Relaxed structures: F-43m YPtSb(110) on I-42d CuGaSe2(110)

3 cells of YPtSb(110) on 2 of CuGaSe2(110), with [1-1-2] along [1-10]; the film is strained by −1.6% and −2.9% in the plane and +2.1% along its normal. The learned potential PET-MAD placed the film on the substrate, for up to three pairs of terminations. DFT then relaxed up to 6 Å on each side of the interface, with the rest of the substrate held and the rest of the film rigid, and the same atoms of each slab alone.

The interface (24 Cu, 24 Ga, 30 Pt, 30 Sb, 48 Se and 30 Y atoms), relaxed in r2SCAN+rVV10:
186
Lattice="4.6083 6.4309 0 -8.9742 6.4309 0 0 0 60.48" pbc="T T F"
Se -3.401 2.473 7.279
Se -5.584 8.904 7.279
Se -7.938 5.701 7.621
Se -1.146 5.7 7.621
Cu -1.494 3.41 8.225
Ga -5.898 6.819 8.199
Ga 0.893 6.819 8.199
Cu -3.676 9.841 8.225
Cu -6.474 9.459 9.421
Cu 0.317 9.459 9.421
Se 0.098 2.423 9.633
Se -4.485 5.522 9.629
Se 2.306 5.522 9.629
Ga -2.25 6.434 9.618
Ga 4.541 6.435 9.618
Se -2.085 8.853 9.633
Ga -1.067 3.226 11.589
Se -7.863 5.647 11.609
Se -1.071 5.647 11.609
Cu -5.586 6.423 11.574
Cu 1.205 6.423 11.574
Se -5.537 8.832 11.565
Se 1.254 8.832 11.565
Ga -3.25 9.657 11.589
Cu 0 0 13.568
Se 0.021 2.399 13.583
Ga -4.487 3.215 13.568
Ga 2.304 3.215 13.568
Se -4.448 5.639 13.552
Se 2.343 5.639 13.552
Cu -2.183 6.431 13.568
Se -2.161 8.83 13.583
Cu -1.091 3.215 15.546
Se -1.07 5.615 15.53
Ga -5.579 6.431 15.546
Ga 1.213 6.431 15.546
Cu -3.274 9.646 15.546
Se -3.253 12.045 15.53
Se -3.356 2.424 15.561
Se -5.539 8.855 15.561
Ga 0 0 17.523
Se 0.039 2.424 17.508
Cu -4.487 3.215 17.523
Cu 2.304 3.215 17.523
Se -4.466 5.615 17.539
Se 2.326 5.615 17.539
Ga -2.183 6.431 17.523
Se -2.144 8.855 17.508
Ga -1.091 3.215 19.501
Se -7.843 5.639 19.517
Se -1.052 5.639 19.517
Cu -5.579 6.431 19.501
Cu 1.213 6.431 19.501
Se -5.557 8.83 19.486
Se 1.234 8.83 19.486
Ga -3.274 9.646 19.501
Cu 0 0 21.479
Se 0.021 2.399 21.494
Ga -4.487 3.215 21.479
Ga 2.304 3.215 21.479
Se -4.448 5.639 21.464
Se 2.343 5.639 21.464
Cu -2.183 6.431 21.479
Se -2.161 8.83 21.494
Se -1.07 5.615 23.442
Se -3.253 12.045 23.442
Se -3.356 2.424 23.472
Cu -1.091 3.215 23.457
Ga -5.579 6.431 23.457
Ga 1.213 6.431 23.457
Se -5.539 8.855 23.472
Cu -3.274 9.646 23.457
Cu 0.004 9.675 25.333
Se 0.073 2.429 25.363
Se 2.382 5.603 25.393
Ga -2.193 6.493 25.406
Se -4.45 5.628 25.479
Ga -8.898 6.442 25.48
Se -2.235 8.904 25.477
Cu -6.636 9.629 25.479
Cu 1.208 6.66 27.211
Ga -1.197 3.207 27.252
Se -0.997 5.674 27.342
Se -3.509 2.609 27.429
Se -7.655 5.677 27.458
Se -5.651 8.762 27.479
Ga -3.427 9.699 27.491
Cu -5.333 6.373 27.637
Se 2.722 5.65 28.851
Cu -2.331 6.593 29.048
Se -0.227 2.583 29.307
Ga 2.201 3.283 29.529
Cu -8.66 6.648 29.462
Ga 1.268 7.615 29.546
Se -2.24 8.895 29.457
Se -4.274 5.496 29.643
Y -2.666 3.838 31.375
Y -4.25 7.967 31.373
Y 3.108 5.842 31.672
Sb -7.455 6.865 31.776
Sb 0.089 4.954 31.927
Pt 0.866 7.644 31.911
Pt -6.523 9.516 31.923
Pt -5.209 5.345 32.063
Sb -1.218 9.25 32.063
Pt -2.956 8.554 34.033
Sb -2.297 1.663 34.135
Pt -1.511 4.279 34.114
Pt 4.506 6.444 34.101
Sb -5.189 10.143 34.15
Y 0.791 2.667 34.165
Sb -3.729 5.903 34.154
Y -0.675 6.953 34.232
Y -2.197 11.286 34.26
Pt 2.284 3.233 36.533
Y -2.953 3.77 36.534
Sb 0.035 4.842 36.533
Pt -5.235 5.376 36.533
Y 3.111 5.914 36.534
Sb -7.484 6.986 36.533
Pt 0.828 7.52 36.533
Y -4.408 8.058 36.534
Sb -1.42 9.13 36.533
Pt -0.02 0.017 38.904
Sb -2.269 1.627 38.903
Y 0.807 2.699 38.904
Pt -1.476 4.304 38.904
Y -6.712 4.842 38.904
Sb -3.724 5.914 38.903
Y -0.648 6.986 38.904
Pt -2.931 8.592 38.904
Sb -5.18 10.201 38.903
Pt 2.284 3.233 41.274
Y -2.953 3.77 41.275
Sb 0.035 4.842 41.273
Pt -5.235 5.376 41.274
Y 3.111 5.914 41.275
Sb -7.484 6.986 41.273
Pt 0.828 7.52 41.274
Y -4.408 8.058 41.275
Sb -1.42 9.13 41.273
Pt -0.02 0.017 43.645
Sb -2.269 1.627 43.644
Y 0.807 2.699 43.645
Pt -1.476 4.304 43.645
Y -6.712 4.842 43.645
Sb -3.724 5.914 43.644
Y -0.648 6.986 43.645
Pt -2.931 8.592 43.645
Sb -5.18 10.201 43.644
Pt 2.284 3.233 46.015
Y -2.953 3.77 46.016
Sb 0.035 4.842 46.014
Pt -5.235 5.376 46.015
Y 3.111 5.914 46.016
Sb -7.484 6.986 46.014
Pt 0.828 7.52 46.015
Y -4.408 8.058 46.016
Sb -1.42 9.13 46.014
Pt -0.02 0.017 48.385
Sb -2.269 1.627 48.385
Y 0.807 2.699 48.386
Pt -1.476 4.304 48.385
Y -6.712 4.842 48.386
Sb -3.724 5.914 48.385
Y -0.648 6.986 48.386
Pt -2.931 8.592 48.385
Sb -5.18 10.201 48.385
Y -2.969 3.761 50.74
Sb 0.048 4.85 50.746
Y 3.095 5.905 50.74
Sb -7.471 6.994 50.746
Y -4.424 8.049 50.74
Sb -1.408 9.137 50.746
Pt 2.252 3.218 50.767
Pt -5.267 5.362 50.767
Pt 0.797 7.506 50.767
Pt -1.514 4.291 52.933
Pt 4.549 6.435 52.933
Pt -2.97 8.579 52.933
Y 0.816 2.705 53.136
Y -6.703 4.849 53.136
Y -0.639 6.992 53.136
Sb -2.274 1.636 53.231
Sb -3.729 5.923 53.231
Sb -5.184 10.21 53.231

The strained slab of F-43m YPtSb(110) alone (30 Pt, 30 Sb and 30 Y atoms), relaxed in r2SCAN+rVV10:
90
Lattice="4.6083 6.4309 0 -8.9742 6.4309 0 0 0 34.56" pbc="T T F"
Sb 0.055 4.901 6.483
Sb -7.464 7.045 6.483
Sb -1.4 9.189 6.483
Y -2.907 3.836 6.632
Y 3.157 5.979 6.632
Y -4.362 8.123 6.632
Pt 2.321 3.295 6.842
Pt -5.198 5.439 6.842
Pt 0.866 7.583 6.842
Pt -0.026 0.053 9
Sb -2.196 1.694 8.986
Y 0.844 2.749 8.983
Pt -1.482 4.341 9
Y -6.674 4.893 8.983
Sb -3.652 5.982 8.986
Y -0.611 7.036 8.983
Pt -2.937 8.628 9
Sb -5.107 10.269 8.986
Pt 2.326 3.288 11.357
Y -2.91 3.826 11.357
Sb 0.078 4.898 11.356
Pt -5.193 5.431 11.357
Y 3.154 5.969 11.357
Sb -7.441 7.041 11.356
Pt 0.871 7.575 11.357
Y -4.365 8.113 11.357
Sb -1.378 9.185 11.356
Pt 0.022 0.072 13.727
Sb -2.226 1.682 13.727
Y 0.849 2.754 13.728
Pt -1.433 4.36 13.727
Y -6.669 4.897 13.728
Sb -3.682 5.97 13.727
Y -0.606 7.041 13.728
Pt -2.889 8.647 13.727
Sb -5.137 10.257 13.727
Pt 2.326 3.288 16.098
Y -2.91 3.826 16.098
Sb 0.078 4.898 16.097
Pt -5.193 5.431 16.098
Y 3.154 5.969 16.098
Sb -7.441 7.041 16.097
Pt 0.871 7.575 16.098
Y -4.365 8.113 16.098
Sb -1.378 9.185 16.097
Pt 0.022 0.072 18.468
Sb -2.226 1.682 18.467
Y 0.849 2.754 18.469
Pt -1.433 4.36 18.468
Y -6.669 4.897 18.469
Sb -3.682 5.97 18.467
Y -0.606 7.041 18.469
Pt -2.889 8.647 18.468
Sb -5.137 10.257 18.467
Pt 2.326 3.288 20.838
Y -2.91 3.826 20.839
Sb 0.078 4.898 20.838
Pt -5.193 5.431 20.838
Y 3.154 5.969 20.839
Sb -7.441 7.041 20.838
Pt 0.871 7.575 20.838
Y -4.365 8.113 20.839
Sb -1.378 9.185 20.838
Pt 0.022 0.072 23.209
Sb -2.226 1.682 23.208
Y 0.849 2.754 23.21
Pt -1.433 4.36 23.209
Y -6.669 4.897 23.21
Sb -3.682 5.97 23.208
Y -0.606 7.041 23.21
Pt -2.889 8.647 23.209
Sb -5.137 10.257 23.208
Pt 2.295 3.274 25.591
Y -2.926 3.817 25.564
Sb 0.09 4.905 25.569
Pt -5.224 5.417 25.591
Y 3.137 5.96 25.564
Sb -7.429 7.049 25.569
Pt 0.84 7.561 25.591
Y -4.382 8.104 25.564
Sb -1.365 9.193 25.569
Pt -0.016 0.059 27.757
Pt -1.472 4.346 27.757
Pt -2.927 8.634 27.757
Y 0.858 2.76 27.96
Y -6.66 4.904 27.96
Y -0.597 7.048 27.96
Sb -2.231 1.691 28.054
Sb -3.687 5.978 28.054
Sb -5.142 10.266 28.054
